Relaxed surfaces of CoTi2P2O10 (P21/c)

Miller indices refer to the conventional cell with roughly a = 7.4 Å, b = 7.5 Å, c = 7.4 Å, beta = 119.5°. A slab's termination, or an adsorbate's site, needn't be the most stable one. Unless it was free, the lattice is the bulk crystal's, which may come from another functional.

A (100) slab with H added as an adsorbate (Co4HO40P8Ti8, net moment 11 μB), relaxed in r2SCAN+U with the first 17 atoms held:
61
Lattice="7.2978 0 0 0 7.3941 0 0 0 27.567" pbc="T T F"
O 2.6 5.641 6.333
O 6.306 5.348 6.383
Co 6.943 7.05 6.76
O 6.387 1.356 7.386
O 1.415 0.121 7.524
P 2.687 6.507 7.505
O 3.951 0.021 7.61
O 2.797 2.349 7.585
O 5.081 3.636 7.736
P 6.311 4.53 7.666
O 0.316 3.716 7.756
Ti 4.625 1.786 7.928
Ti 1.12 2.037 7.959
O 6.298 5.521 8.864
O 2.581 5.774 8.885
O 1.083 1.843 9.793
O 4.726 1.818 9.778
Ti 2.552 5.391 10.7
O 6.992 0.082 10.829
O 3.351 3.628 10.827
Ti 6.206 5.743 10.761
P 0.961 0.914 11.009
P 4.61 2.781 10.977
O 0.88 4.913 10.982
O 4.531 6.194 11.002
O 2.193 0.005 11.125
O 5.845 3.704 11.063
O 0.875 1.817 12.231
O 4.578 1.873 12.21
Co 0.056 3.711 12.512
Co 3.722 0.005 12.557
O 2.861 5.57 12.869
O 6.519 5.601 12.86
O 1.601 3.674 13.845
O 5.236 0.003 14.054
O 2.915 1.209 14.066
O 6.535 2.506 14.081
P 2.803 4.607 14.051
P 6.48 6.48 14.116
O 4.095 3.794 14.176
Ti 1.239 1.691 14.331
Ti 4.865 2.054 14.304
O 0.44 7.326 14.279
O 2.623 5.402 15.345
O 6.398 5.494 15.3
O 1.241 2.173 16.106
O 4.708 1.917 16.238
Ti 6.426 5.5 17.164
Ti 2.76 5.613 17.196
O 5.942 7.351 17.212
O 3.394 0.05 17.27
P 4.697 0.823 17.392
O 7.112 3.747 17.438
P 1.015 2.745 17.547
O 4.699 5.093 17.704
O 2.252 3.704 17.812
O 0.89 6.216 17.782
Co 4.18 3.273 17.884
H 0.854 7.178 18.01
O 0.869 1.657 18.523
O 4.731 1.636 18.674

A (100) slab with H added as an adsorbate (Co4HO40P8Ti8, net moment 11 μB), relaxed in r2SCAN+U with the first 17 atoms held:
61
Lattice="7.2978 0 0 0 7.3941 0 0 0 27.567" pbc="T T F"
O 2.6 5.641 6.333
O 6.306 5.348 6.383
Co 6.943 7.05 6.76
O 6.387 1.356 7.386
O 1.415 0.121 7.524
P 2.687 6.507 7.505
O 3.951 0.021 7.61
O 2.797 2.349 7.585
O 5.081 3.636 7.736
P 6.311 4.53 7.666
O 0.316 3.716 7.756
Ti 4.625 1.786 7.928
Ti 1.12 2.037 7.959
O 6.298 5.521 8.864
O 2.581 5.774 8.885
O 1.083 1.843 9.793
O 4.726 1.818 9.778
Ti 2.552 5.394 10.707
O 3.35 3.632 10.814
Ti 6.202 5.744 10.762
O 6.991 0.089 10.85
P 0.965 0.916 11.008
P 4.609 2.788 10.972
O 0.877 4.921 10.987
O 4.526 6.195 11.002
O 2.196 0.007 11.129
O 5.847 3.706 11.057
O 0.898 1.841 12.219
O 4.567 1.883 12.208
Co 0.071 3.73 12.52
Co 3.723 7.385 12.569
O 2.854 5.562 12.887
O 6.49 5.59 12.855
O 1.598 3.674 13.899
O 5.244 0.028 14.039
O 2.915 1.213 14.064
O 6.544 2.527 14.063
P 2.79 4.64 14.113
P 6.479 6.494 14.094
O 4.086 3.804 14.197
O 0.45 7.337 14.194
Ti 1.243 1.684 14.273
Ti 4.871 2.091 14.278
O 6.423 5.547 15.301
O 2.616 5.432 15.382
O 1.176 2.017 16.133
O 4.723 1.969 16.227
O 5.99 0.051 17.243
Ti 6.469 5.571 17.172
O 3.436 0.116 17.282
Ti 2.626 5.776 17.33
P 4.73 0.895 17.396
P 1.011 2.811 17.429
O 7.044 3.667 17.392
O 2.252 3.683 17.708
O 4.706 5.176 17.73
Co 4.261 3.357 17.771
O 0.826 6.064 17.793
H 0.623 0.89 18.321
O 0.928 1.773 18.594
O 4.75 1.732 18.664
